Relaxed surfaces of NaN11Ti4Sc2Nb4 (P-3m1)

Miller indices refer to the conventional cell with roughly a = 3.0 Å, c = 29.3 Å. A slab's termination, or an adsorbate's site, needn't be the most stable one. Unless it was free, the lattice is the bulk crystal's, which may come from another functional.

A (0001) slab (22 N, 2 Na, 8 Nb, 4 Sc and 8 Ti atoms), relaxed in r2SCAN:
44
Lattice="3.0215 0 0 0 5.2334 0 0 0 44.1882" pbc="T T F"
Na 0 0.016 7.618
N 0 1.726 9.241
N 1.511 4.373 9.2
Ti 1.511 0.882 10.147
Ti 0 3.465 10.086
N 1.511 2.616 11.477
N 0 5.232 11.496
Sc 0 1.744 12.765
Sc 1.511 4.359 12.753
N 1.511 0.871 14.116
N 0 3.488 14.117
Nb 1.511 2.616 15.434
Nb 0 5.232 15.433
N 1.511 0.871 16.877
N 0 3.488 16.877
Nb 0 0 18.292
Nb 1.511 2.616 18.293
N 1.511 0.872 19.643
N 0 3.489 19.643
Ti 0 1.744 20.918
Ti 1.511 4.361 20.918
N 0 0 22.094
N 1.511 2.617 22.094
Ti 1.511 0.872 23.27
Ti 0 3.489 23.27
N 0 1.745 24.545
N 1.511 4.361 24.545
Nb 0 0.001 25.895
Nb 1.511 2.617 25.896
N 0 1.745 27.312
N 1.511 4.362 27.311
Nb 0 0.001 28.754
Nb 1.511 2.618 28.755
N 0 1.745 30.072
N 1.511 4.362 30.071
Sc 1.511 0.873 31.423
Sc 0 3.491 31.435
N 0 0.001 32.712
N 1.511 2.618 32.692
Ti 0 1.735 34.041
Ti 1.511 4.385 34.102
N 1.511 0.891 34.947
N 0 3.477 34.988
Na 1.511 2.601 36.57

A (0001) slab with O added as an adsorbate (44 N, 4 Na, 16 Nb, 1 O, 8 Sc and 16 Ti atoms), relaxed in r2SCAN with the first 46 atoms held:
89
Lattice="3.0215 5.2334 0 -3.0215 5.2334 0 0 0 44.1882" pbc="T T F"
Na 0 0.016 6.368
Na 0 5.25 6.368
N 0 1.726 7.991
N -1.511 4.373 7.95
N 1.511 4.373 7.95
N 0 6.959 7.991
Ti 0 3.465 8.836
Ti 0 8.698 8.836
Ti -1.511 6.115 8.897
Ti 1.511 6.115 8.897
N -1.511 2.616 10.227
N 1.511 2.616 10.227
N 0 5.232 10.246
N 0 10.466 10.246
Sc 0 1.744 11.515
Sc -1.511 4.359 11.503
Sc 1.511 4.359 11.503
Sc 0 6.977 11.515
N 0 3.488 12.867
N -1.511 6.105 12.866
N 1.511 6.105 12.866
N 0 8.721 12.867
Nb -1.511 2.616 14.184
Nb 1.511 2.616 14.184
Nb 0 5.232 14.183
Nb 0 10.466 14.183
N 0 3.488 15.627
N -1.511 6.105 15.627
N 1.511 6.105 15.627
N 0 8.721 15.627
Nb 0 0 17.042
Nb -1.511 2.616 17.043
Nb 1.511 2.616 17.043
Nb 0 5.233 17.042
N 0 3.489 18.393
N -1.511 6.105 18.393
N 1.511 6.105 18.393
N 0 8.722 18.393
Ti 0 1.744 19.668
Ti -1.511 4.361 19.668
Ti 1.511 4.361 19.668
Ti 0 6.978 19.668
N 0 0 20.844
N -1.511 2.617 20.844
N 1.511 2.617 20.844
N 0 5.233 20.844
Ti 0 3.489 22.026
Ti -1.511 6.105 22.026
Ti 1.51 6.105 22.026
Ti 0 8.722 22.026
N -0.001 1.744 23.289
N -1.511 4.361 23.289
N 1.51 4.361 23.29
N 0 6.978 23.289
Nb 0 0 24.643
Nb -1.511 2.616 24.642
Nb 1.511 2.616 24.643
Nb 0 5.233 24.643
N 0.001 1.744 26.036
N -1.511 4.362 26.037
N 1.511 4.361 26.043
N -0.001 6.977 26.036
Nb 0 -0.001 27.501
Nb -1.511 2.617 27.507
Nb 1.512 2.617 27.5
Nb 0.001 5.233 27.5
N -0.014 1.754 28.765
N -1.513 4.346 28.768
N 1.512 4.362 28.797
N 0.013 6.989 28.768
Sc -1.51 6.109 30.187
Sc 0.024 3.499 30.301
Sc 1.512 6.081 30.302
Sc -0.025 8.739 30.318
N -2.97 5.288 31.376
N -0.062 5.27 31.409
N -1.525 7.785 31.368
N -1.495 2.605 31.467
Ti -1.492 4.416 32.825
Ti -0.026 6.966 32.836
Ti -0.037 1.759 32.874
N -0.008 8.743 33.568
N -1.532 6.123 33.708
N -0.117 3.45 33.866
N 1.481 6.274 33.906
Ti 1.509 4.38 34.35
Na 1.02 8.236 35.515
Na 0.934 1.831 35.738
O 1.861 3.922 36.037

A (0001) slab with O added as an adsorbate (44 N, 4 Na, 16 Nb, 1 O, 8 Sc and 16 Ti atoms), relaxed in r2SCAN with the first 46 atoms held:
89
Lattice="3.0215 5.2334 0 -3.0215 5.2334 0 0 0 44.1882" pbc="T T F"
Na 0 0.016 6.368
Na 0 5.25 6.368
N 0 1.726 7.991
N -1.511 4.373 7.95
N 1.511 4.373 7.95
N 0 6.959 7.991
Ti 0 3.465 8.836
Ti 0 8.698 8.836
Ti -1.511 6.115 8.897
Ti 1.511 6.115 8.897
N -1.511 2.616 10.227
N 1.511 2.616 10.227
N 0 5.232 10.246
N 0 10.466 10.246
Sc 0 1.744 11.515
Sc -1.511 4.359 11.503
Sc 1.511 4.359 11.503
Sc 0 6.977 11.515
N 0 3.488 12.867
N -1.511 6.105 12.866
N 1.511 6.105 12.866
N 0 8.721 12.867
Nb -1.511 2.616 14.184
Nb 1.511 2.616 14.184
Nb 0 5.232 14.183
Nb 0 10.466 14.183
N 0 3.488 15.627
N -1.511 6.105 15.627
N 1.511 6.105 15.627
N 0 8.721 15.627
Nb 0 0 17.042
Nb -1.511 2.616 17.043
Nb 1.511 2.616 17.043
Nb 0 5.233 17.042
N 0 3.489 18.393
N -1.511 6.105 18.393
N 1.511 6.105 18.393
N 0 8.722 18.393
Ti 0 1.744 19.668
Ti -1.511 4.361 19.668
Ti 1.511 4.361 19.668
Ti 0 6.978 19.668
N 0 0 20.844
N -1.511 2.617 20.844
N 1.511 2.617 20.844
N 0 5.233 20.844
Ti 0 3.489 22.026
Ti -1.511 6.106 22.026
Ti 1.511 6.106 22.026
Ti 0 8.723 22.026
N 0 1.745 23.289
N -1.511 4.362 23.289
N 1.511 4.362 23.29
N 0 6.979 23.289
Nb 0 0.001 24.643
Nb -1.511 2.618 24.643
Nb 1.511 2.617 24.643
Nb 0 5.235 24.643
N 0.001 1.745 26.035
N -1.511 4.364 26.035
N 1.511 4.363 26.042
N -0.001 6.979 26.035
Nb -0.001 0.001 27.5
Nb -1.511 2.619 27.508
Nb 1.511 2.619 27.5
Nb 0.001 5.235 27.5
N -0.014 1.755 28.764
N -1.511 4.348 28.764
N 1.511 4.364 28.794
N 0.014 6.989 28.764
Sc -1.511 6.112 30.192
Sc 0.024 3.504 30.311
Sc 1.511 6.082 30.312
Sc -0.024 8.737 30.311
N -2.963 5.276 31.39
N -0.059 5.276 31.39
N -1.511 7.791 31.37
N 1.511 7.845 31.47
Ti -1.511 4.42 32.823
Ti -0.002 1.76 32.864
Ti 0.002 6.994 32.864
N -0.057 3.48 33.737
N -1.511 6.122 33.706
N 0.057 8.714 33.737
N 1.511 6.275 33.888
Ti 1.511 4.394 34.373
Na -1.511 2.951 35.462
Na -1.511 7.018 35.795
O 1.511 4.009 36.101

A (0001) slab (44 N, 4 Na, 16 Nb, 8 Sc and 16 Ti atoms), relaxed in r2SCAN with the first 46 atoms held:
88
Lattice="3.0215 5.2334 0 -3.0215 5.2334 0 0 0 44.1882" pbc="T T F"
Na 0 0.016 6.368
Na 0 5.25 6.368
N 0 1.726 7.991
N -1.511 4.373 7.95
N 1.511 4.373 7.95
N 0 6.959 7.991
Ti 0 3.465 8.836
Ti 0 8.698 8.836
Ti -1.511 6.115 8.897
Ti 1.511 6.115 8.897
N -1.511 2.616 10.227
N 1.511 2.616 10.227
N 0 5.232 10.246
N 0 10.466 10.246
Sc 0 1.744 11.515
Sc -1.511 4.359 11.503
Sc 1.511 4.359 11.503
Sc 0 6.977 11.515
N 0 3.488 12.867
N -1.511 6.105 12.866
N 1.511 6.105 12.866
N 0 8.721 12.867
Nb -1.511 2.616 14.184
Nb 1.511 2.616 14.184
Nb 0 5.232 14.183
Nb 0 10.466 14.183
N 0 3.488 15.627
N -1.511 6.105 15.627
N 1.511 6.105 15.627
N 0 8.721 15.627
Nb 0 0 17.042
Nb -1.511 2.616 17.043
Nb 1.511 2.616 17.043
Nb 0 5.233 17.042
N 0 3.489 18.393
N -1.511 6.105 18.393
N 1.511 6.105 18.393
N 0 8.722 18.393
Ti 0 1.744 19.668
Ti -1.511 4.361 19.668
Ti 1.511 4.361 19.668
Ti 0 6.978 19.668
N 0 0 20.844
N -1.511 2.617 20.844
N 1.511 2.617 20.844
N 0 5.233 20.844
Ti 0 3.489 22.019
Ti -1.511 6.105 22.019
Ti 1.51 6.105 22.019
Ti 0 8.722 22.019
N -0.001 1.744 23.293
N -1.512 4.36 23.293
N 1.51 4.36 23.293
N -0.001 6.977 23.293
Nb 1.509 2.615 24.644
Nb -0.002 5.232 24.644
Nb 3.02 5.232 24.644
Nb 1.509 7.849 24.644
N -0.002 1.743 26.059
N -1.513 4.36 26.059
N 1.509 4.36 26.059
N -0.002 6.976 26.059
Nb 1.508 2.615 27.503
Nb -0.002 5.231 27.502
Nb 3.019 5.231 27.502
Nb 1.509 7.849 27.503
N -0.003 1.742 28.82
N -1.513 4.359 28.819
N 1.508 4.359 28.819
N -0.002 6.976 28.82
Sc -0.003 3.487 30.184
Sc -1.514 6.103 30.171
Sc 1.508 6.103 30.171
Sc -0.003 8.721 30.184
N 1.508 2.615 31.44
N 1.508 7.848 31.44
N -0.003 5.231 31.46
N 3.019 5.231 31.46
Ti -0.004 1.731 32.788
Ti -1.514 4.381 32.85
Ti 1.507 4.381 32.85
Ti -0.003 6.964 32.788
N -0.003 3.474 33.736
N -1.514 6.121 33.695
N 1.508 6.121 33.696
N -0.003 8.707 33.736
Na -1.514 7.827 35.318
Na 1.507 7.832 35.318
